Relaxed structures: amorphous SiO2/HfO2 with an oxide layer of 75% Ac and 25% Zr

Each slab has the added oxide between SiO2 below and HfO2 above. Learned potentials melted, quenched and relaxed it. DFT then relaxed only its middle, for up to 12 steps.

A slab (Ac6Hf24O109Si24Zr2), relaxed in r2SCAN:
165
Lattice="10.5 0 0 0 10.5 0 0 0 30" pbc="T T F"
O 5.556 5.339 5.42
O 2.915 6.08 5.446
O 4.749 7.971 5.54
O 3.831 10.454 5.459
O 6.627 9.704 5.563
O 1.243 9.675 5.694
Si 4.431 6.442 5.925
O 7.293 3.114 5.972
O 9.223 9.119 5.962
Si 5.069 9.499 5.999
O 1.045 4.351 6.08
O 0.517 7.113 6.079
Si 2.395 0.167 6.257
O 1.891 1.73 6.312
Si 1.555 5.878 6.336
O 9.864 2.401 6.383
Si 6.113 4.17 6.418
Si 0.204 8.68 6.47
Si 7.862 9.688 6.64
Si 0.844 2.901 6.816
Si 8.362 2.306 6.949
O 4.822 3.277 6.89
O 8.015 0.734 7.128
O 4.457 6.346 7.539
O 5.171 9.845 7.598
O 2.683 10.059 7.744
O 6.718 4.893 7.757
O 1.917 5.953 7.917
O 7.599 8.615 7.855
O 0.293 8.938 8.077
O 8.348 3.036 8.42
O 0.941 3.118 8.43
Si 4.509 2.993 8.47
Si 3.371 5.82 8.602
Si 4.021 10.445 8.579
O 3.85 1.557 8.669
Si 7.117 3.914 9
O 3.652 4.265 9.019
O 5.864 2.942 9.353
Si 7.703 8.523 9.498
Si 0.282 8.968 9.681
Si 0.813 3.397 10.023
O 3.359 6.693 9.965
O 3.989 9.761 9.976
O 9.255 8.582 10.083
O 6.982 9.863 10.079
O 0.683 10.495 10.089
O 7.057 7.23 10.198
O 7.61 4.713 10.279
O 9.905 2.744 10.585
O 1.275 4.751 10.636
O 1.258 8.06 10.6
O 1.938 2.306 10.656
Si 1.336 0.928 11.202
Si 6.865 5.89 11.166
Si 2.604 7.357 11.263
O 5.336 5.503 11.356
Si 3.999 9.922 11.565
Si 6.959 10.435 11.593
O 8.036 1.146 11.659
O 5.354 0.232 11.934
O 2.668 0.331 11.984
Si 9.334 2.093 11.956
O 3.645 8.429 11.997
Ac 3.479 4.35 12.11
O 0.232 1.201 12.407
O 2.265 6.364 12.461
O 7.701 5.926 12.564
O 7.37 9.245 12.622
O 8.958 3.136 13.089
Ac 9.798 7.409 13.325
O 0.789 9.181 13.565
O 5.625 3.798 13.768
Zr 1.785 0.217 14.111
Zr 7.565 4.221 14.067
Si 7.056 9.509 14.245
O 6.699 0.523 14.47
O 2.481 2.236 14.501
O 3.638 10.094 14.603
O 5.815 8.516 14.792
O 8.367 8.807 14.883
O 8.589 5.608 15.174
Ac 5.074 2.067 15.473
O 0.069 7.174 15.633
Si 4.457 9.054 15.571
O 7.399 3.023 15.738
O 0.955 0.533 15.884
O 3.386 7.87 15.944
O 2.062 4.582 15.955
Hf 1.466 2.5 16.255
O 10.143 3.437 16.296
Hf 0.18 5.404 16.493
Ac 7.76 7.349 16.675
O 5.031 10.104 16.717
Hf 3.534 5.921 16.802
O 4.858 4.327 16.874
Ac 1.052 8.811 17.154
O 5.41 7.089 17.258
Hf 8.393 2.424 17.372
O 2.736 2.086 17.668
O 1.674 6.335 17.653
O 7.342 0.814 17.876
O 9.467 5.692 18.139
O 9.271 8.769 18.077
O 10.116 1.811 18.225
O 5.114 2.088 18.544
Hf 5.594 0.1 18.59
O 7.523 3.696 18.664
O 3.985 9.067 18.746
Hf 5.47 4.148 18.784
O 3.956 5.726 18.778
Hf 5.183 7.412 19.208
O 6.713 8.925 19.348
O 6.59 5.9 19.493
O 1.319 8.303 19.54
Hf 3.26 2.094 19.657
Hf 8.502 5.308 19.812
O 1.645 3.321 19.868
Hf 8.702 9.048 19.881
O 1.764 0.648 20.045
Hf 0.143 1.971 20.088
Ac 1.828 5.787 20.101
Hf 2.744 9.322 20.325
O 4.288 3.716 20.426
O 4.308 0.396 20.457
O 9.142 7.189 20.544
O 9.44 0.275 20.582
O 9.549 3.792 20.584
O 3.781 7.446 20.7
O 0.439 2.066 22.257
O 5.689 2.066 22.255
O 0.441 5.567 22.259
O 5.69 5.568 22.257
O 0.443 9.061 22.262
O 5.691 9.064 22.258
O 8.412 2.065 22.449
O 3.163 2.074 22.451
O 3.161 5.577 22.453
O 8.413 5.569 22.453
O 3.163 9.072 22.452
O 8.415 9.066 22.452
Hf 4.278 0.322 22.738
Hf 9.528 0.317 22.74
Hf 4.278 3.825 22.739
Hf 9.528 3.818 22.739
Hf 4.28 7.323 22.741
Hf 9.532 7.318 22.744
Hf 1.692 2.073 23.841
Hf 6.94 2.066 23.839
Hf 1.692 5.573 23.845
Hf 6.943 5.567 23.842
Hf 1.695 9.07 23.846
Hf 6.944 9.066 23.842
O 0.397 0.323 24.214
O 5.645 0.321 24.213
O 0.396 3.823 24.215
O 5.646 3.821 24.213
O 0.401 7.317 24.22
O 5.651 7.318 24.215
O 2.838 0.324 24.263
O 8.088 0.316 24.264
O 2.839 3.824 24.265
O 8.088 3.815 24.263
O 2.844 7.325 24.272
O 8.093 7.318 24.27

A slab (Ac6Hf24O109Si24Zr2), relaxed in r2SCAN:
165
Lattice="10.5 0 0 0 10.5 0 0 0 30" pbc="T T F"
O 7.792 6.409 5.438
O 5.131 6.697 5.546
O 9.318 0.576 5.551
O 4.4 3.028 5.628
O 6.5 4.325 5.591
O 0.735 9.336 5.575
O 9.634 3.344 5.721
O 1.735 3.892 5.813
O 2.828 7.731 5.835
O 7.236 1.981 5.876
O 10.344 5.91 5.929
Si 6.416 5.857 6.012
Si 8.843 1.992 6.211
Si 5.953 2.95 6.192
O 9.013 8.357 6.191
Si 0.259 4.372 6.332
Si 9.833 9.723 6.287
Si 9.035 6.769 6.393
Si 2.049 9.017 6.433
Si 3.193 3.701 6.541
O 2.794 10.474 6.54
Si 3.943 6.858 6.648
O 3.531 5.275 7.022
O 6.294 5.914 7.642
O 3.059 2.506 7.663
O 9.304 1.963 7.78
O 5.747 2.725 7.781
Si 2.815 0.906 7.893
O 4.352 7.884 7.884
O 1.593 8.544 7.915
O 9.842 10.011 7.888
O 0.318 4.396 7.959
O 8.743 6.346 7.966
Si 10.226 0.905 8.614
O 1.346 0.961 8.584
Si 7.461 5.685 8.743
O 3.918 0.04 8.778
O 7.516 4.09 9.06
Si 0.024 5.452 9.126
Si 4.232 8.946 9.144
Si 6.23 3.11 9.285
O 1.238 6.463 9.28
Si 1.527 8.071 9.446
O 5.612 8.871 9.937
O 4.945 3.806 9.972
O 7.061 6.599 9.992
O 9.764 0.622 10.15
O 2.987 8.384 10.057
O 8.201 8.934 10.19
O 6.837 2.009 10.29
O 9.544 5.286 10.288
O 0.334 8.698 10.284
Si 6.873 8.108 10.627
Si 9.554 9.61 10.754
Si 4.428 3.77 11.534
O 2.898 3.281 11.613
Si 6.738 1.977 11.938
O 4.703 5.231 12.142
O 6.683 7.861 12.186
O 5.299 2.641 12.302
O 9.531 9.523 12.342
O 6.89 0.509 12.458
O 0.574 3.965 12.595
O 7.801 3.014 12.746
Ac 9.415 5.483 12.788
Si 1.919 3.203 12.929
O 1.562 1.625 13.299
Zr 5.67 6.437 13.389
O 10.458 7.457 13.845
Si 9.833 8.945 13.828
O 9.397 1.335 13.867
O 7.46 6.03 14.107
O 4.722 8.022 14.093
Si 8.392 2.552 14.232
O 2.69 3.892 14.18
Si 0.425 1.08 14.324
O 0.527 9.946 14.446
Ac 6.413 9.956 14.501
O 8.585 8.96 14.846
O 9.217 3.752 14.924
O 7.221 1.993 15.223
O 5.128 5.66 15.346
O 0.642 1.766 15.771
O 4.402 2.401 15.857
Zr 3.547 4.315 15.909
Hf 4.188 7.505 16.014
O 2.646 6.24 16.163
O 3 9.075 16.165
Ac 0.812 7.85 16.407
O 6.081 8.357 16.367
Ac 7.661 6.296 16.486
Hf 0.084 3.654 16.662
O 10.113 5.564 16.772
Hf 6.105 2.378 16.907
Ac 2.659 0.788 17.02
O 5.676 0.385 17.125
O 2.016 3.69 17.054
O 7.378 4.094 17.402
O 4.826 3.905 17.866
O 0.745 9.951 17.966
O 4.565 7.399 18.092
Hf 5.716 9.191 18.232
O 10.398 2.986 18.525
O 7.427 8.209 18.575
O 7.2 2.003 18.726
O 0.458 7.459 18.741
O 3.68 1.864 19.104
O 3.776 9.483 19.119
Hf 7.314 4.026 19.41
Hf 4.051 3.828 19.635
O 8.609 5.541 19.608
O 3.032 5.571 19.721
Hf 0.386 9.191 19.738
O 6.03 5.512 19.822
Ac 0.528 5.522 19.995
Hf 3.795 7.396 19.961
O 5.874 0.086 20.124
O 9.443 0.308 20.064
Hf 0.329 1.896 20.145
Hf 7.426 7.09 20.194
O 1.703 0.378 20.319
Hf 7.597 1.031 20.349
Hf 3.805 0.469 20.415
O 8.891 2.878 20.694
O 5.667 3.07 20.671
O 1.909 3.199 20.66
O 5.58 8.057 20.671
O 2.057 8.192 20.698
O 9.125 8.178 20.725
O 0.319 1.682 22.314
O 3.816 1.683 22.314
O 7.317 1.684 22.315
O 0.319 6.934 22.306
O 3.819 6.935 22.306
O 7.32 6.935 22.307
O 0.319 4.209 22.504
O 3.815 4.209 22.501
O 7.317 4.211 22.503
O 0.318 9.461 22.503
O 3.824 9.462 22.503
O 7.322 9.463 22.5
Hf 2.067 3.092 22.796
Hf 5.566 3.095 22.793
Hf 9.067 3.094 22.795
Hf 2.071 8.346 22.786
Hf 5.572 8.346 22.787
Hf 9.069 8.345 22.789
Hf 0.319 0.429 23.897
Hf 3.821 0.429 23.896
Hf 7.32 0.43 23.897
Hf 0.32 5.682 23.891
Hf 3.818 5.682 23.889
Hf 7.319 5.682 23.891
O 2.066 1.722 24.272
O 5.564 1.727 24.27
O 9.07 1.725 24.27
O 2.069 4.532 24.321
O 5.566 4.537 24.315
O 9.067 4.534 24.318
O 2.067 6.975 24.259
O 5.569 6.977 24.261
O 9.071 6.975 24.263
O 2.071 9.78 24.316
O 5.574 9.783 24.319
O 9.067 9.781 24.321

A slab (Ac6Hf24O109Si24Zr2), relaxed in r2SCAN:
165
Lattice="10.5 0 0 0 10.5 0 0 0 30" pbc="T T F"
O 3.676 7.601 5.362
O 3.082 10.198 5.496
O 5.307 5.463 5.577
O 2.122 2.226 5.659
O 2.661 4.949 5.652
O 0.123 4.007 5.854
O 5.762 9.239 5.869
Si 3.829 6.07 5.959
Si 4.127 9.036 6.041
O 0.396 0.261 6.087
O 7.866 4.524 6.111
O 7.292 7.121 6.102
Si 1.979 0.696 6.234
O 8.884 2.026 6.212
Si 1.704 3.715 6.215
O 8.358 9.813 6.166
Si 9.169 3.607 6.536
Si 6.698 5.622 6.458
Si 7.172 8.71 6.535
Si 9.377 0.523 6.664
O 3.804 6.419 7.542
O 4.008 9.13 7.658
O 2.336 0.606 7.829
O 1.901 3.538 7.818
O 6.119 5.39 8.01
O 9.402 3.874 8.121
O 7.287 8.563 8.169
O 9.405 0.626 8.291
O 8.967 6.445 8.405
Si 4.685 5.792 8.733
Si 3.455 10.267 8.653
Si 9.754 5.168 9.026
O 0.86 5.498 9.078
Si 8.414 7.812 9.079
O 4.608 0.813 9.176
Si 2.046 4.349 9.205
O 9.784 8.685 9.171
O 3.641 4.703 9.352
Si 9.695 10.249 9.581
O 4.92 6.814 9.989
O 2.804 9.861 10.122
O 0.469 0.436 10.22
O 6.169 2.822 10.219
Si 5.199 1.543 10.443
O 1.763 3.402 10.494
O 7.836 7.269 10.512
O 8.418 10.203 10.546
O 9.315 5.06 10.58
Si 1.646 10.419 11.193
O 6.054 0.469 11.305
O 4.04 2.191 11.294
Si 8.19 5.934 11.38
O 8.244 2.117 11.478
Si 4.471 7.173 11.505
Si 7.651 0.573 11.633
Si 7.005 3.203 11.578
O 7.018 4.816 11.554
Si 2.599 2.705 11.696
O 3.045 6.888 12.039
O 1.918 1.286 12.129
O 1.127 9.332 12.193
O 5.575 7.788 12.421
O 2.897 3.793 12.856
O 8.652 6.301 12.857
O 6.418 2.693 13.026
O 7.788 10.412 13.079
Ac 1.577 7.866 13.92
O 9.553 8.452 13.935
Si 8.771 7.062 14.303
O 3.452 9.758 14.308
Ac 5.894 9.235 14.39
O 8.791 1.931 14.475
Si 7.223 2.476 14.46
Si 2.725 4.02 14.455
Zr 9.374 10.427 14.496
O 1.776 5.335 14.739
O 1.901 2.685 14.901
O 7.5 3.976 14.955
O 7.362 7.272 15.098
Zr 2.532 0.731 15.207
O 9.8 6.248 15.209
O 0.751 10.408 15.288
O 6.268 1.473 15.353
O 3.939 4.412 15.467
Ac 10.04 3.99 15.678
O 8.179 9.944 15.853
Ac 6.336 5.277 16.479
O 4.443 6.92 16.49
Hf 2.69 5.825 16.64
O 1.672 7.562 16.553
O 3.637 1.108 16.765
O 5.412 9.495 16.931
Hf 5.57 1.059 17.253
O 1.415 4.417 17.388
O 8.542 4.582 17.451
O 5.9 3.05 17.689
Ac 8.353 8.609 17.816
Hf 4.613 8.092 18.122
O 0.014 9.583 18.441
O 2.969 6.683 18.542
O 6.427 7.377 18.526
Hf 1.33 8.11 18.52
O 7.097 0.258 18.552
O 10.219 6.848 18.673
O 3.089 9.357 18.841
O 10.091 2.906 19.061
Hf 1.515 3.585 19.201
Hf 8.315 3.83 19.226
O 3.446 4.309 19.182
O 6.554 4.978 19.197
O 4.78 1.435 19.456
Hf 5.212 3.42 19.54
O 2.051 1.773 19.7
Ac 10.209 0.709 20.169
O 7.105 2.526 20.243
Hf 3.199 0.208 20.341
O 4.694 7.355 20.343
Hf 6.613 0.562 20.479
Hf 3.155 6.043 20.508
Hf 6.507 6.499 20.504
O 1.476 7.335 20.531
Hf 10.041 6.54 20.636
O 8.288 7.46 20.552
O 1.342 4.757 20.841
O 8.748 4.884 20.844
O 4.988 9.98 21.048
O 8.263 10.12 21.024
O 4.952 4.848 21.102
O 1.513 9.981 21.07
O 3.175 0.755 22.668
O 6.675 0.758 22.663
O 10.166 0.757 22.665
O 3.177 6.006 22.673
O 6.68 6.009 22.675
O 10.169 6.008 22.677
O 3.18 3.478 22.862
O 6.676 3.481 22.867
O 10.175 3.481 22.864
O 3.179 8.728 22.864
O 6.681 8.727 22.867
O 10.177 8.727 22.864
Hf 1.427 9.842 23.15
Hf 4.93 9.841 23.148
Hf 8.428 9.843 23.148
Hf 1.428 4.594 23.154
Hf 4.928 4.594 23.155
Hf 8.426 4.597 23.158
Hf 3.178 2.005 24.252
Hf 6.676 2.003 24.251
Hf 10.174 2.007 24.25
Hf 3.179 7.257 24.256
Hf 6.68 7.256 24.261
Hf 10.177 7.258 24.26
O 1.42 0.71 24.621
O 4.93 0.707 24.621
O 8.423 0.71 24.622
O 1.429 5.96 24.628
O 4.928 5.96 24.63
O 8.425 5.96 24.639
O 4.925 3.15 24.681
O 1.429 3.151 24.674
O 8.426 3.152 24.681
O 1.428 8.403 24.679
O 4.929 8.402 24.679
O 8.431 8.405 24.683

A slab (Ac6Hf24O109Si24Zr2), relaxed in r2SCAN:
165
Lattice="10.5 0 0 0 10.5 0 0 0 30" pbc="T T F"
O 2.317 4.683 5.323
O 4.77 3.497 5.516
O 10.159 4.002 5.485
O 4.715 6.122 5.593
O 7.372 3.883 5.875
Si 3.841 4.795 5.915
O 1.594 2.268 6.097
Si 1.159 3.825 6.111
O 6.919 7.622 6.127
O 6.469 1.469 6.348
Si 6.066 3.047 6.399
Si 8.874 3.632 6.437
O 2.811 0.039 6.469
O 8.157 9.908 6.47
Si 5.41 7.195 6.603
O 8.982 2.022 6.73
O 4.389 8.449 6.671
O 9.612 7.793 6.884
Si 7.846 0.887 7.026
Si 8.081 8.376 7.011
Si 2.26 1.358 7.245
Si 3.17 9.232 7.362
O 3.602 4.779 7.514
O 1.856 8.238 7.529
O 1.033 4.197 7.698
O 8.996 4.578 7.759
O 5.712 3.369 7.971
Si 0.318 7.854 8.004
O 3.384 2.216 8.058
O 5.585 6.609 8.118
O 1.217 0.791 8.348
Si 4.162 3.597 8.457
O 7.768 0.681 8.611
Si 10.361 4.846 8.612
O 7.567 8.204 8.57
O 3.718 9.927 8.739
O 0.245 6.421 8.778
O 10.392 9.069 8.981
Si 6.239 7.531 9.291
Si 0.762 10.335 9.544
O 3.882 4.019 9.941
O 5.182 8.5 10.015
Si 8.498 0.864 10.108
O 10.19 4.177 10.064
O 10.121 0.738 10.249
Si 3.838 9.523 10.339
O 6.817 6.473 10.375
O 1.966 9.697 10.445
O 8.247 2.392 10.689
O 9.314 7.437 10.95
O 4.384 0.45 10.979
O 8.036 10.064 11.061
Si 9.223 3.613 11.284
Si 7.992 6.516 11.45
Si 3.369 4.112 11.452
O 8.414 5 11.781
O 2.156 5.059 11.788
O 3.571 8.643 11.846
Si 8.773 8.811 11.818
O 2.956 2.578 11.971
Ac 1.303 7.301 12.081
O 4.739 4.606 12.233
Si 4.016 1.341 12.253
O 10.092 3.124 12.526
O 7.654 7.769 12.541
O 10.06 9.206 12.685
O 5.321 2.075 12.893
O 3.372 0.352 13.4
Si 5.159 3.631 13.433
Si 3.709 9.211 13.39
Ac 1.177 3.739 14.111
O 6.496 4.098 14.127
O 2.447 8.474 14.116
O 5.02 8.905 14.156
O 1.361 5.983 14.264
O 3.88 3.636 14.437
O 9.203 7.827 15.01
Ac 0.342 9.501 15.073
Si 7.263 4.029 15.528
Ac 7.005 9.043 15.508
O 8.204 2.746 15.612
O 8.152 5.345 15.687
Ac 3.161 6.681 16.033
O 8.922 0.131 16.115
Ac 4.032 2.175 16.362
Zr 9.467 6.579 16.498
O 1.106 0.834 16.618
O 6.097 3.829 16.667
O 2.584 4.299 16.675
Zr 9.438 1.885 16.824
O 0.079 3.616 16.777
O 0.866 7.636 16.787
O 5.501 7.67 16.837
O 5.738 0.391 16.866
O 8.357 7.791 17.629
Hf 1.333 4.18 18.256
O 7.741 2.261 18.415
O 10.418 5.854 18.367
O 2.423 2.25 18.484
O 7.675 5.481 18.529
O 5.079 5.599 18.489
O 2.428 6.042 18.535
Hf 6.438 7.24 18.478
O 2.538 9.214 18.455
Hf 1.307 0.428 18.568
O 5.06 2.343 18.573
Hf 6.354 0.66 18.671
O 10.189 1.571 18.811
Hf 6.277 4.024 18.784
Hf 1.013 7.624 18.892
O 6.931 9.276 18.91
O 10.409 9.479 18.984
O 4.864 7.629 19.923
O 4.835 0.389 20.038
O 10.162 3.948 19.989
Hf 9.046 5.665 20.012
Hf 3.764 5.767 20.042
Hf 8.675 9.019 20.004
Hf 3.681 2.329 20.099
Hf 8.93 2.381 20.129
Hf 3.701 9.217 20.113
O 10.054 7.415 20.3
O 2.384 4.036 20.386
O 4.895 4.007 20.387
O 2.282 0.513 20.502
O 7.935 0.497 20.48
O 7.583 3.911 20.53
O 7.571 7.332 20.51
O 2.342 7.55 20.566
O 3.509 2.22 22.175
O 8.76 2.217 22.179
O 3.505 5.727 22.173
O 8.757 5.716 22.177
O 3.511 9.218 22.171
O 8.763 9.211 22.179
O 0.984 2.22 22.367
O 6.237 2.218 22.373
O 0.981 5.721 22.367
O 6.232 5.718 22.37
O 0.986 9.219 22.366
O 6.237 9.218 22.372
Hf 2.102 0.469 22.656
Hf 7.352 0.467 22.665
Hf 2.098 3.972 22.658
Hf 7.349 3.97 22.663
Hf 2.101 7.47 22.655
Hf 7.35 7.468 22.663
Hf 4.765 2.217 23.759
Hf 10.017 2.217 23.76
Hf 4.762 5.72 23.758
Hf 10.014 5.718 23.759
Hf 4.764 9.217 23.757
Hf 10.019 9.215 23.759
O 3.473 0.471 24.128
O 8.726 0.47 24.134
O 3.469 3.974 24.129
O 8.723 3.97 24.133
O 3.472 7.474 24.129
O 8.723 7.467 24.136
O 0.666 0.467 24.18
O 5.913 0.467 24.185
O 0.663 3.969 24.182
O 5.91 3.969 24.186
O 0.665 7.468 24.182
O 5.912 7.466 24.185

A slab (Ac6Hf24O109Si24Zr2), relaxed in r2SCAN:
165
Lattice="10.5 0 0 0 10.5 0 0 0 30" pbc="T T F"
O 1.498 8.148 5.296
O 4.139 8.991 5.426
O 9.318 9.075 5.398
O 3.448 6.298 5.716
O 6.758 9.815 5.665
Si 2.994 7.885 5.899
Si 0.307 8.926 6.087
O 0.81 10.486 6.191
Si 8.231 9.89 6.324
Si 5.265 9.789 6.352
O 5.073 0.924 6.526
O 8.931 0.849 6.716
O 4.364 3.748 6.757
O 0.397 2.699 6.968
Si 3.603 5.219 6.977
Si 0.012 1.104 7.079
Si 4.455 2.186 7.363
O 2.082 4.79 7.407
O 2.825 8.132 7.507
O 10.45 8.149 7.506
O 2.952 1.601 7.562
O 5.263 8.869 7.729
O 8.076 9.159 7.757
Si 1.056 3.74 8.077
O 4.382 6.175 8.085
O 8.307 6.559 8.177
Si 9.045 8.014 8.335
Si 4.171 7.804 8.365
O 0.596 0.721 8.577
O 5.297 2.321 8.762
Si 2.056 1.378 8.895
O 6.665 4.502 8.877
O 10.365 4.466 8.884
O 1.788 2.921 9.287
Si 7.476 5.798 9.364
Si 6.028 3.32 9.802
O 4.295 8.12 9.935
O 9.274 8.414 9.893
O 6.535 6.925 9.964
O 6.555 9.64 10.055
O 2.62 0.494 10.151
Si 10.124 5.024 10.407
O 7.225 2.543 10.496
O 8.538 5.33 10.522
Si 5.863 8.296 10.512
O 0.325 6.47 10.742
Ac 8.169 0.533 10.787
O 4.851 3.895 10.759
O 1.085 8.949 10.877
Si 10.337 7.971 11.05
Si 2.087 10.078 11.44
O 0.193 4.016 11.533
O 5.934 8.145 12.11
Si 4.713 4.471 12.292
O 4.048 5.951 12.344
O 3.31 9.377 12.252
O 9.518 8.288 12.429
O 1.341 0.547 12.5
O 6.478 0.524 12.585
O 6.267 4.651 12.788
Si 0.2 4.187 13.166
Hf 4.347 7.728 13.173
O 4.023 3.38 13.254
O 8.896 0.981 13.478
Ac 4.106 1.053 13.537
O 9.232 4.681 13.562
O 1.271 5.321 13.661
Si 7.433 0.431 13.857
O 0.588 2.849 13.935
Zr 7.509 5.58 13.919
Si 9.259 8.508 14.051
O 7.804 9.337 14.313
Zr 0.418 0.939 14.37
O 5.899 6.995 14.568
O 3.007 7.063 14.655
O 8.831 7.107 14.693
O 4.585 9.318 14.669
O 10.47 9.34 14.692
Si 1.868 5.977 14.993
O 6.511 0.893 15.114
O 2.193 0.601 15.195
O 7.346 4.715 15.681
Hf 6.142 8.739 15.753
O 0.823 6.745 15.935
O 2.649 4.92 16.031
Ac 2.353 8.92 16.243
O 9.829 1.37 16.48
Ac 5.207 5.541 16.623
Ac 9.253 5.878 16.887
O 4.746 8.002 17.035
O 1.257 3.062 17.13
O 7.162 7.245 17.055
Ac 7.258 1.681 17.241
Si 2.199 4.301 17.492
O 6.635 9.814 17.54
Si 10.486 2.223 17.693
O 9.345 3.381 18.108
O 3.632 3.87 18.115
O 1.406 5.389 18.411
O 1.346 9.005 18.386
O 6.477 3.728 18.468
Hf 6.329 8.131 18.69
O 0.52 1.291 18.939
O 5.059 6.128 19.016
O 5.359 1.53 19.192
O 8.161 5.795 19.155
O 8.21 8.713 19.598
O 8.186 1.744 19.744
Hf 4.78 3.483 19.739
O 4.645 8.842 19.72
Hf 8.065 3.832 19.8
Hf 1.236 8.766 20.214
O 1.095 3.468 20.351
Hf 1.24 5.472 20.421
O 10.438 7.215 20.425
Hf 4.614 0.23 20.464
O 3.393 2.041 20.544
Hf 8.313 10.498 20.532
O 2.5 7.249 20.56
Hf 1.461 1.651 20.664
Hf 4.471 6.807 20.706
Hf 8.461 6.849 20.75
O 6.484 7.305 20.841
O 3.312 4.86 20.936
O 6.406 4.142 21.016
O 9.624 4.839 21.046
O 2.671 10.1 21.029
O 10.2 10.056 21.088
O 6.453 10.19 21.15
O 1.222 0.727 22.701
O 4.707 0.719 22.696
O 8.226 0.721 22.701
O 1.223 5.976 22.696
O 4.723 5.972 22.699
O 8.205 5.975 22.701
O 4.716 3.443 22.882
O 8.211 3.449 22.888
O 1.217 3.453 22.898
O 1.222 8.699 22.888
O 4.72 8.695 22.89
O 8.223 8.699 22.898
Hf 2.969 4.566 23.18
Hf 6.462 4.568 23.183
Hf 9.964 4.564 23.181
Hf 2.97 9.817 23.181
Hf 6.469 9.81 23.18
Hf 9.973 9.818 23.187
Hf 1.218 1.98 24.285
Hf 4.714 1.979 24.277
Hf 8.214 1.982 24.279
Hf 1.222 7.232 24.279
Hf 4.719 7.228 24.283
Hf 8.218 7.228 24.285
O 6.464 0.688 24.643
O 9.967 5.939 24.647
O 2.966 0.688 24.657
O 9.972 0.69 24.659
O 2.971 3.131 24.708
O 6.461 3.129 24.708
O 9.96 3.129 24.707
O 2.971 5.939 24.651
O 6.464 5.936 24.661
O 2.969 8.381 24.709
O 6.468 8.378 24.71
O 9.974 8.379 24.71
